Relaxed crystal structures

NiMoO3 (P6322), relaxed in r2SCAN+U:
{"group": "P6_322", "cell": {"a": 5.009, "c": 4.814}, "sites": [["Ni", "2b", 0, 0, 0.25], ["Mo", "2c", "1/3", "2/3", 0.25], ["O", "6g", 0.666, 0, 0]]}

NiMoO3 (R3c), relaxed in r2SCAN+U:
{"group": "R3c", "cell": {"a": 5.122, "c": 14.194}, "sites": [["Ni", "6a", 0, 0, 0.289], ["Mo", "6a", 0, 0, -0.0103], ["O", "18b", 0.0302, 0.352, 0.0621]]}

NiMoO3 (P21/m), relaxed in r2SCAN+U:
{"group": "P2_1/m", "cell": {"a": 4.998, "b": 3.134, "c": 14.514, "beta": 98.57}, "sites": [["Mo", "2e", 0.0471, 0.25, 0.0962], ["Mo", "2e", 0.6062, 0.75, 0.247], ["Ni", "2e", 0.0521, 0.75, 0.413], ["Ni", "2e", 0.5483, 0.25, 0.4209], ["O", "2e", 0.1949, 0.75, 0.0248], ["O", "2e", 0.8786, 0.75, 0.1583], ["O", "2e", 0.397, 0.25, 0.1813], ["O", "2e", 0.8229, 0.25, 0.3273], ["O", "2e", 0.3752, 0.75, 0.3451], ["O", "2e", 0.2357, 0.25, 0.4987]]}

NiMoO3 (P21/m), relaxed in r2SCAN+U:
{"group": "P2_1/m", "cell": {"a": 4.885, "b": 3.131, "c": 56.306, "beta": 92.66}, "sites": [["Mo", "2e", 0.0016, 0.25, 0.0246], ["Mo", "2e", 0.5204, 0.75, 0.0645], ["Mo", "2e", 0.043, 0.25, 0.1049], ["Mo", "2e", 0.5643, 0.75, 0.1453], ["Mo", "2e", 0.0861, 0.25, 0.1857], ["Mo", "2e", 0.6074, 0.75, 0.2261], ["Mo", "2e", 0.1296, 0.25, 0.2664], ["Mo", "2e", 0.647, 0.75, 0.3063], ["Ni", "2e", 0.04, 0.75, 0.3493], ["Ni", "2e", 0.5342, 0.25, 0.3509], ["Ni", "2e", 0.3824, 0.75, 0.3929], ["Ni", "2e", 0.8836, 0.25, 0.393], ["Ni", "2e", 0.7297, 0.75, 0.4358], ["Ni", "2e", 0.2299, 0.25, 0.4358], ["Ni", "2e", 0.0766, 0.75, 0.4786], ["Ni", "2e", 0.5766, 0.25, 0.4786], ["O", "2e", 0.1869, 0.75, 0.0073], ["O", "2e", 0.8042, 0.75, 0.0396], ["O", "2e", 0.3151, 0.25, 0.048], ["O", "2e", 0.7248, 0.25, 0.0809], ["O", "2e", 0.2272, 0.75, 0.0883], ["O", "2e", 0.8595, 0.75, 0.1216], ["O", "2e", 0.3634, 0.25, 0.1286], ["O", "2e", 0.7652, 0.25, 0.162], ["O", "2e", 0.2689, 0.75, 0.169], ["O", "2e", 0.9035, 0.75, 0.2025], ["O", "2e", 0.4081, 0.25, 0.2093], ["O", "2e", 0.8064, 0.25, 0.243], ["O", "2e", 0.311, 0.75, 0.2496], ["O", "2e", 0.9502, 0.75, 0.2839], ["O", "2e", 0.4582, 0.25, 0.2897], ["O", "2e", 0.8407, 0.25, 0.3271], ["O", "2e", 0.3796, 0.75, 0.3312], ["O", "2e", 0.204, 0.25, 0.3715], ["O", "2e", 0.7154, 0.75, 0.3717], ["O", "2e", 0.5555, 0.25, 0.4143], ["O", "2e", 0.0573, 0.75, 0.4145], ["O", "2e", 0.9029, 0.25, 0.4572], ["O", "2e", 0.4035, 0.75, 0.4572], ["O", "2e", 0.2499, 0.25, 0.5]]}

NiMoO3 (P1), relaxed in r2SCAN+U:
{"group": "P1", "cell": {"a": 4.018, "b": 4.042, "c": 55.267, "alpha": 90.12, "beta": 90.04, "gamma": 90.07}, "sites": [["Ni", "1a", 0, 0, 0], ["Ni", "1a", 0.0002, 0.9983, 0.9226], ["Ni", "1a", 0.0009, 0.4983, 0.8838], ["Ni", "1a", 0.0024, 0.4984, 0.8062], ["Ni", "1a", 0.0016, 0.9984, 0.8451], ["Ni", "1a", 0.003, 0.9987, 0.7674], ["Ni", "1a", 0.005, 0.4974, 0.7277], ["Ni", "1a", 0.4979, 0.4993, 0.0012], ["Ni", "1a", 0.5002, 0.4983, 0.9227], ["Ni", "1a", 0.4996, 0.998, 0.9615], ["Ni", "1a", 0.5009, 0.9983, 0.8838], ["Ni", "1a", 0.5017, 0.4984, 0.8451], ["Ni", "1a", 0.5025, 0.9965, 0.7289], ["Ni", "1a", 0.5023, 0.9984, 0.8063], ["Ni", "1a", 0.5036, 0.4987, 0.7678], ["Ni", "1a", 0.999, 0.4979, 0.9611], ["Mo", "1a", 0.0051, 0.0329, 0.0837], ["Mo", "1a", 0.483, 0.5702, 0.1701], ["Mo", "1a", 0.4864, 0.0422, 0.2997], ["Mo", "1a", 0.4859, 0.9607, 0.6453], ["Mo", "1a", 0.4868, 0.5413, 0.3428], ["Mo", "1a", 0.4882, 0.4879, 0.5156], ["Mo", "1a", 0.4878, 0.9887, 0.4726], ["Mo", "1a", 0.4981, 0.0655, 0.1269], ["Mo", "1a", 0.5133, 0.4879, 0.6868], ["Mo", "1a", 0.9763, 0.5716, 0.2134], ["Mo", "1a", 0.9783, 0.0688, 0.2564], ["Mo", "1a", 0.9794, 0.5153, 0.3861], ["Mo", "1a", 0.9788, 0.9587, 0.6021], ["Mo", "1a", 0.9798, 0.0145, 0.4292], ["Mo", "1a", 0.9805, 0.4614, 0.559], ["Mo", "1a", 0.9909, 0.5081, 0.0421], ["O", "1a", 0.0002, 0.4984, 0.9228], ["O", "1a", 0.0009, 0.9984, 0.8839], ["O", "1a", 0.0017, 0.4984, 0.8451], ["O", "1a", 0.0024, 0.9984, 0.8066], ["O", "1a", 0.0034, 0.4987, 0.7676], ["O", "1a", 0.0028, 0.9979, 0.7306], ["O", "1a", 0.0098, 0.5538, 0.0798], ["O", "1a", 0.0186, 0.0022, 0.0444], ["O", "1a", 0.4664, 0.5931, 0.2084], ["O", "1a", 0.467, 0.0397, 0.2614], ["O", "1a", 0.4679, 0.5435, 0.3811], ["O", "1a", 0.4683, 0.9382, 0.6072], ["O", "1a", 0.4682, 0.9863, 0.4342], ["O", "1a", 0.4695, 0.4906, 0.554], ["O", "1a", 0.4771, 0.5466, 0.1319], ["O", "1a", 0.4826, 0.9945, 0.6845], ["O", "1a", 0.4992, 0.498, 0.9613], ["O", "1a", 0.5002, 0.9982, 0.9223], ["O", "1a", 0.4997, 0.9988, 0.9983], ["O", "1a", 0.5009, 0.4983, 0.8838], ["O", "1a", 0.5024, 0.0237, 0.3379], ["O", "1a", 0.5022, 0.4421, 0.6491], ["O", "1a", 0.5023, 0.4983, 0.8061], ["O", "1a", 0.5024, 0.5598, 0.3046], ["O", "1a", 0.5016, 0.9983, 0.845], ["O", "1a", 0.5035, 0.0854, 0.1652], ["O", "1a", 0.503, 0.9984, 0.7673], ["O", "1a", 0.5038, 0.4983, 0.7261], ["O", "1a", 0.5037, 0.5063, 0.4774], ["O", "1a", 0.504, 0.9703, 0.5108], ["O", "1a", 0.5105, 0.0638, 0.0887], ["O", "1a", 0.516, 0.4977, 0.039], ["O", "1a", 0.9631, 0.0872, 0.2182], ["O", "1a", 0.9629, 0.5506, 0.2515], ["O", "1a", 0.9638, 0.0329, 0.391], ["O", "1a", 0.9638, 0.4434, 0.5972], ["O", "1a", 0.9639, 0.4969, 0.4243], ["O", "1a", 0.9656, 0.9797, 0.5638], ["O", "1a", 0.9852, 0.0345, 0.1217], ["O", "1a", 0.9874, 0.4992, 0.6899], ["O", "1a", 0.9959, 0.5916, 0.1751], ["O", "1a", 0.9957, 0.9372, 0.6402], ["O", "1a", 0.998, 0.0705, 0.2947], ["O", "1a", 0.9983, 0.5131, 0.3478], ["O", "1a", 0.9994, 0.0169, 0.4675], ["O", "1a", 0.999, 0.4982, 0.0028], ["O", "1a", 0.9998, 0.4596, 0.5206], ["O", "1a", 0.9995, 0.9982, 0.9616]]}

NiMoO3 (P1), relaxed in r2SCAN+U:
{"group": "P1", "cell": {"a": 5.113, "b": 5.158, "c": 5.547, "alpha": 62.54, "beta": 63.25, "gamma": 60.63}, "sites": [["Ni", "1a", 0, 0, 0], ["Ni", "1a", 0.4972, 0.5066, 0.5085], ["Mo", "1a", 0.2945, 0.3057, 0.1062], ["Mo", "1a", 0.7948, 0.8055, 0.6045], ["O", "1a", 0.0848, 0.4018, 0.8298], ["O", "1a", 0.1983, 0.9176, 0.3147], ["O", "1a", 0.3865, 0.6979, 0.8238], ["O", "1a", 0.5471, 0.2138, 0.3175], ["O", "1a", 0.6821, 0.107, 0.817], ["O", "1a", 0.9047, 0.5849, 0.3022]]}

NiMoO3 (Pnma), relaxed in r2SCAN+U:
{"group": "Pbnm", "cell": {"a": 5.144, "b": 5.327, "c": 7.705}, "sites": [["Ni", "4c", 0.0049, 0.0294, 0.25], ["Mo", "4b", 0.5, 0, 0], ["O", "4c", 0.1311, 0.4117, 0.25], ["O", "8d", 0.6636, 0.3189, 0.072]]}

NiMoO3 (Pm), relaxed in r2SCAN+U:
{"group": "Pm", "cell": {"a": 4.894, "b": 3.12, "c": 14.222, "beta": 96.84}, "sites": [["Mo", "1a", 0.001, 0, 0.0036], ["Mo", "1b", 0.5592, 0.5, 0.1628], ["Mo", "1a", 0.1148, 0, 0.3232], ["Mo", "1b", 0.6664, 0.5, 0.482], ["Ni", "1b", 0.0969, 0.5, 0.6525], ["Ni", "1a", 0.585, 0, 0.6595], ["Ni", "1b", 0.4787, 0.5, 0.8391], ["Ni", "1a", 0.9691, 0, 0.8182], ["O", "1b", 0.8439, 0.5, 0.0712], ["O", "1a", 0.3485, 0, 0.0927], ["O", "1a", 0.7707, 0, 0.2312], ["O", "1b", 0.2791, 0.5, 0.2547], ["O", "1b", 0.9522, 0.5, 0.3933], ["O", "1a", 0.4636, 0, 0.415], ["O", "1a", 0.8772, 0, 0.5652], ["O", "1b", 0.4206, 0.5, 0.5809], ["O", "1a", 0.2803, 0, 0.7432], ["O", "1b", 0.7885, 0.5, 0.7402], ["O", "1a", 0.6782, 0, 0.9055], ["O", "1b", 0.1485, 0.5, 0.92]]}

NiMoO3 (Pm), relaxed in r2SCAN+U:
{"group": "Pm", "cell": {"a": 4.866, "b": 3.128, "c": 56.05, "beta": 92}, "sites": [["Mo", "1a", 0, 0, 0.0009], ["Mo", "1b", 0.5198, 0.5, 0.0411], ["Mo", "1a", 0.0356, 0, 0.0818], ["Mo", "1b", 0.5521, 0.5, 0.1225], ["Mo", "1a", 0.0683, 0, 0.1632], ["Mo", "1b", 0.5846, 0.5, 0.2039], ["Mo", "1a", 0.1011, 0, 0.2446], ["Mo", "1b", 0.6175, 0.5, 0.2853], ["Mo", "1a", 0.1339, 0, 0.3261], ["Mo", "1b", 0.6502, 0.5, 0.3668], ["Mo", "1a", 0.1664, 0, 0.4075], ["Mo", "1b", 0.6828, 0.5, 0.4482], ["Mo", "1a", 0.1995, 0, 0.4889], ["Mo", "1b", 0.7155, 0.5, 0.5296], ["Mo", "1a", 0.2324, 0, 0.5703], ["Mo", "1b", 0.7446, 0.5, 0.6105], ["Ni", "1b", 0.1314, 0.5, 0.6537], ["Ni", "1a", 0.6255, 0, 0.6553], ["Ni", "1b", 0.4676, 0.5, 0.6977], ["Ni", "1a", 0.9688, 0, 0.6977], ["Ni", "1b", 0.8087, 0.5, 0.7407], ["Ni", "1a", 0.3089, 0, 0.7408], ["Ni", "1b", 0.1494, 0.5, 0.7838], ["Ni", "1a", 0.6494, 0, 0.7838], ["Ni", "1b", 0.4902, 0.5, 0.8269], ["Ni", "1a", 0.9899, 0, 0.8269], ["Ni", "1b", 0.8311, 0.5, 0.87], ["Ni", "1a", 0.3302, 0, 0.8699], ["Ni", "1b", 0.1746, 0.5, 0.9131], ["Ni", "1a", 0.6679, 0, 0.913], ["Ni", "1b", 0.5152, 0.5, 0.959], ["Ni", "1a", 0.0082, 0, 0.9539], ["O", "1b", 0.8271, 0.5, 0.0177], ["O", "1a", 0.3232, 0, 0.0236], ["O", "1a", 0.7172, 0, 0.0581], ["O", "1b", 0.2189, 0.5, 0.0648], ["O", "1b", 0.8514, 0.5, 0.0986], ["O", "1a", 0.3531, 0, 0.1056], ["O", "1a", 0.7513, 0, 0.1393], ["O", "1b", 0.2538, 0.5, 0.1464], ["O", "1b", 0.8828, 0.5, 0.18], ["O", "1a", 0.3854, 0, 0.1871], ["O", "1a", 0.7839, 0, 0.2207], ["O", "1b", 0.287, 0.5, 0.2278], ["O", "1b", 0.9153, 0.5, 0.2614], ["O", "1a", 0.4184, 0, 0.2686], ["O", "1a", 0.8166, 0, 0.3022], ["O", "1b", 0.3195, 0.5, 0.3093], ["O", "1b", 0.9482, 0.5, 0.3429], ["O", "1a", 0.4509, 0, 0.35], ["O", "1a", 0.8495, 0, 0.3836], ["O", "1b", 0.3522, 0.5, 0.3907], ["O", "1b", 0.9808, 0.5, 0.4243], ["O", "1a", 0.4839, 0, 0.4314], ["O", "1a", 0.8818, 0, 0.465], ["O", "1b", 0.385, 0.5, 0.4721], ["O", "1b", 0.0142, 0.5, 0.5058], ["O", "1a", 0.5179, 0, 0.5128], ["O", "1a", 0.9128, 0, 0.5466], ["O", "1b", 0.4165, 0.5, 0.5533], ["O", "1b", 0.0508, 0.5, 0.5878], ["O", "1a", 0.5577, 0, 0.5938], ["O", "1a", 0.9361, 0, 0.6314], ["O", "1b", 0.4735, 0.5, 0.6356], ["O", "1a", 0.2925, 0, 0.6761], ["O", "1b", 0.8036, 0.5, 0.6763], ["O", "1a", 0.6377, 0, 0.7191], ["O", "1b", 0.1394, 0.5, 0.7193], ["O", "1a", 0.979, 0, 0.7623], ["O", "1b", 0.4794, 0.5, 0.7623], ["O", "1a", 0.3198, 0, 0.8054], ["O", "1b", 0.8198, 0.5, 0.8054], ["O", "1a", 0.6605, 0, 0.8485], ["O", "1b", 0.1603, 0.5, 0.8484], ["O", "1a", 0.0012, 0, 0.8916], ["O", "1b", 0.5008, 0.5, 0.8914], ["O", "1a", 0.3443, 0, 0.9351], ["O", "1b", 0.8395, 0.5, 0.9341], ["O", "1a", 0.6976, 0, 0.976], ["O", "1b", 0.1646, 0.5, 0.9796]]}

NiMoO3 (C2), relaxed in r2SCAN+U:
{"group": "C2", "cell": {"a": 8.929, "b": 5.128, "c": 5.56, "beta": 121.45}, "sites": [["Ni", "4c", 0.1012, 0, 0.3053], ["Mo", "4c", 0.0993, 0.5005, 0.7996], ["O", "2a", 0, 0.3044, 0], ["O", "2b", 0, 0.2051, 0.5], ["O", "4c", 0.1519, 0.6447, 0.5057], ["O", "4c", 0.1531, 0.8384, 0.9862]]}

NiMoO3 (P-1), relaxed in r2SCAN:
{"group": "P-1", "cell": {"a": 4.917, "b": 5.121, "c": 5.583, "alpha": 114.62, "beta": 91.36, "gamma": 121.74}, "sites": [["Ni", "2i", 0.1537, 0.3065, 0.4536], ["Mo", "2i", 0.2982, 0.6682, 0.0334], ["O", "2i", 0.0789, 0.8393, 0.2723], ["O", "2i", 0.2665, 0.8086, 0.7515], ["O", "2i", 0.4219, 0.4845, 0.2239]]}

NiMoO3 (Cmcm), relaxed in r2SCAN+U:
{"group": "Cmcm", "cell": {"a": 3.086, "b": 12.135, "c": 5.488}, "sites": [["Ni", "4a", 0, 0, 0], ["Mo", "4c", 0, 0.3001, 0.25], ["O", "4c", 0, 0.4685, 0.25], ["O", "8f", 0, 0.1685, 0.0029]]}

NiSnO3 (Cmcm), relaxed in r2SCAN+U:
{"group": "Cmcm", "cell": {"a": 3.198, "b": 12.231, "c": 5.497}, "sites": [["Ni", "4a", 0, 0, 0], ["Sn", "4c", 0, 0.3038, 0.25], ["O", "4c", 0, 0.4753, 0.25], ["O", "8f", 0, 0.168, -0.0027]]}

NiMoO3 (Cmcm), relaxed in r2SCAN:
{"group": "Cmcm", "cell": {"a": 2.893, "b": 12.218, "c": 5.596}, "sites": [["Ni", "4a", 0, 0, 0], ["Mo", "4c", 0, 0.2966, 0.25], ["O", "4c", 0, 0.4647, 0.25], ["O", "8f", 0, 0.1666, 0.0086]]}
